Relaxed structures: Immm RbO(011) on P42/mnm SnO2(100)

3 cells of RbO(011) on 4 of SnO2(100), with [3-11] along [01-2]; the film is strained by +3.2% and +3.2% in the plane and −2.2% along its normal. The learned potential PET-MAD placed the film on the substrate, for up to three pairs of terminations. DFT then relaxed up to 6 Å on each side of the interface, with the rest of the substrate held and the rest of the film rigid, and the same atoms of each slab alone.

The interface (88 O, 24 Rb and 32 Sn atoms), relaxed in r2SCAN+rVV10:
144
Lattice="6.4097 4.7519 0 -6.4097 4.7519 0 0 0 50.4" pbc="T T F"
O -0.001 1.725 6.657
O -3.206 6.477 6.657
O -0.001 6.477 6.657
O 3.204 6.477 6.657
Sn -1.603 2.321 7.691
Sn 1.601 2.321 7.691
Sn -1.604 7.073 7.691
Sn 1.601 7.073 7.691
O -3.205 3.425 8.551
O 0 3.425 8.551
O 3.205 3.425 8.551
O 0 8.177 8.551
O -4.809 5.725 9.209
O -1.604 5.725 9.209
O 1.601 5.725 9.209
O 4.806 5.725 9.209
Sn -0.001 0.005 10.093
Sn -3.206 4.757 10.093
Sn -0.001 4.757 10.093
Sn 3.203 4.757 10.093
O -4.809 3.822 11.001
O -1.604 3.822 11.001
O 1.601 3.822 11.001
O 4.806 3.822 11.001
O 0 1.451 11.552
O -3.205 6.203 11.552
O 0 6.203 11.552
O 3.205 6.203 11.552
Sn -1.602 2.376 12.465
Sn 1.602 2.376 12.465
Sn -1.602 7.128 12.465
Sn 1.602 7.128 12.465
O -3.205 3.299 13.389
O 0 3.3 13.389
O 3.205 3.299 13.389
O 0 8.052 13.389
O -4.807 5.676 13.918
O -1.602 5.676 13.918
O 1.602 5.675 13.918
O 4.807 5.676 13.918
Sn 0 0 14.841
Sn -3.205 4.752 14.841
Sn 0 4.752 14.841
Sn 3.205 4.752 14.841
O -4.807 3.828 15.765
O -1.602 3.828 15.765
O 1.602 3.828 15.765
O 4.807 3.828 15.765
O 0 1.452 16.294
O -3.205 6.204 16.294
O 0 6.204 16.294
O 3.205 6.204 16.294
Sn -1.602 2.376 17.217
Sn 1.602 2.376 17.217
Sn -1.602 7.128 17.217
Sn 1.602 7.128 17.217
O -3.205 3.299 18.141
O 0 3.3 18.141
O 3.205 3.299 18.141
O 0 8.052 18.141
O -4.807 5.676 18.67
O -1.602 5.676 18.67
O 1.602 5.675 18.67
O 4.807 5.676 18.67
Sn 0 0 19.593
Sn -3.205 4.752 19.593
Sn 0 4.752 19.593
Sn 3.205 4.752 19.593
O -4.807 3.833 20.527
O -1.603 3.833 20.526
O 1.602 3.832 20.523
O 4.808 3.832 20.525
O -0.002 1.439 21.071
O -3.203 6.191 21.071
O 0.002 6.192 21.074
O 3.203 6.192 21.074
Sn -1.605 2.381 21.968
Sn 1.602 2.377 21.962
Sn -1.6 7.132 21.967
Sn 1.603 7.136 21.972
O -3.205 3.337 22.905
O 0 3.332 22.889
O 3.206 3.331 22.887
O 0.001 8.088 22.903
O -4.807 5.8 23.526
O -1.603 5.802 23.528
O 1.603 5.804 23.531
O 4.808 5.803 23.53
Sn -3.208 4.722 24.375
Sn -0.003 4.706 24.36
Sn 3.207 4.704 24.357
Sn 0.005 9.471 24.375
O 1.603 4.107 25.443
O -1.601 4.139 25.482
O 4.805 4.131 25.472
O -4.806 4.164 25.518
Rb -2.791 3.281 27.937
Rb 1.512 3.244 28.042
Rb -0.587 8.021 27.959
O -0.63 1.512 28.796
O -2.75 6.262 28.796
O 1.517 6.259 28.806
O -0.635 2.5 29.866
O -2.746 7.251 29.867
O 1.518 7.256 29.867
Rb -4.894 5.38 30.302
Rb -0.624 5.388 30.299
Rb 3.655 5.391 30.297
Rb -0.624 2.56 32.656
Rb -2.757 7.313 32.656
Rb 1.515 7.309 32.657
O -4.896 5.514 33.09
O -0.623 5.514 33.09
O 3.65 5.514 33.09
O 1.516 1.65 34.316
O -0.621 6.402 34.316
O 3.652 6.402 34.316
Rb -2.758 4.629 34.759
Rb 1.515 4.629 34.759
Rb 5.788 4.629 34.759
Rb 1.512 1.745 37.089
Rb -0.625 6.497 37.089
Rb 3.648 6.497 37.089
O -2.759 4.733 37.529
O 1.514 4.733 37.529
O 5.787 4.733 37.529
O -0.621 0.869 38.755
O -2.757 5.621 38.755
O 1.516 5.621 38.755
Rb -4.894 3.848 39.198
Rb -0.621 3.848 39.198
Rb 3.652 3.848 39.198
Rb -0.637 0.956 41.532
Rb -2.774 5.708 41.532
Rb 1.5 5.708 41.532
O -4.904 3.898 41.993
O -0.63 3.898 41.993
O 3.643 3.898 41.993
O -4.902 4.861 43.168
O -0.629 4.86 43.168
O 3.644 4.861 43.168
Rb -2.763 3.088 43.64
Rb 1.51 3.088 43.64
Rb -0.626 7.839 43.64

The strained slab of Immm RbO(011) alone (24 O and 24 Rb atoms), relaxed in r2SCAN+rVV10:
48
Lattice="6.4097 4.7519 0 -6.4097 4.7519 0 0 0 28.8" pbc="T T F"
Rb -2.769 3.297 6.694
Rb 1.504 3.295 6.693
Rb -0.633 8.05 6.695
O -0.632 1.517 7.189
O -2.768 6.269 7.189
O 1.505 6.271 7.188
O -0.631 2.525 8.316
O -2.768 7.277 8.317
O 1.505 7.278 8.317
Rb -4.904 5.421 8.807
Rb -0.63 5.422 8.806
Rb 3.641 5.422 8.806
Rb -0.626 2.564 11.133
Rb -2.762 7.316 11.133
Rb 1.511 7.316 11.133
O -4.899 5.522 11.563
O -0.626 5.522 11.563
O 3.647 5.522 11.563
O 1.513 1.657 12.789
O -0.624 6.409 12.789
O 3.649 6.409 12.789
Rb -2.761 4.636 13.232
Rb 1.512 4.636 13.232
Rb 5.785 4.636 13.232
Rb 1.508 1.753 15.562
Rb -0.628 6.505 15.562
Rb 3.645 6.505 15.562
O -2.762 4.741 16.002
O 1.511 4.741 16.002
O 5.784 4.741 16.002
O -0.624 0.876 17.228
O -2.76 5.628 17.228
O 1.513 5.628 17.228
Rb -4.897 3.855 17.671
Rb -0.624 3.855 17.671
Rb 3.649 3.855 17.671
Rb -0.64 0.963 20.005
Rb -2.777 5.715 20.005
Rb 1.496 5.715 20.005
O -4.907 3.905 20.466
O -0.634 3.905 20.466
O 3.639 3.905 20.466
O -4.906 4.868 21.642
O -0.632 4.868 21.642
O 3.641 4.868 21.642
Rb -2.766 3.095 22.113
Rb 1.507 3.095 22.113
Rb -0.63 7.847 22.113
